Relaxed surfaces of GaAuS2 (Ibam)

Miller indices refer to the conventional cell with roughly a = 6.4 Å, b = 9.0 Å, c = 6.0 Å. A slab's termination, or an adsorbate's site, needn't be the most stable one. Unless it was free, the lattice is the bulk crystal's, which may come from another functional.

A (010) slab (6 Au, 6 Ga and 12 S atoms), relaxed in r2SCAN:
24
Lattice="6.1119 0 0 0 6.4722 0 0 0 25.7993" pbc="T T F"
S 0 1.237 7.12
S 3.056 5.235 7.12
Ga 1.528 0 8.33
Ga 4.584 0 8.33
Au 0 3.228 8.33
Au 3.056 3.244 8.33
S 3.056 1.249 9.533
S 0 5.223 9.533
S 0 1.994 11.693
S 3.056 4.478 11.693
Au 0 0 12.9
Au 3.056 0 12.9
Ga 1.528 3.236 12.9
Ga 4.584 3.236 12.9
S 3.056 1.994 14.107
S 0 4.478 14.107
S 0 1.249 16.266
S 3.056 5.223 16.266
Ga 1.528 0 17.469
Ga 4.584 0 17.469
Au 0 3.244 17.469
Au 3.056 3.228 17.469
S 3.056 1.237 18.679
S 0 5.235 18.679
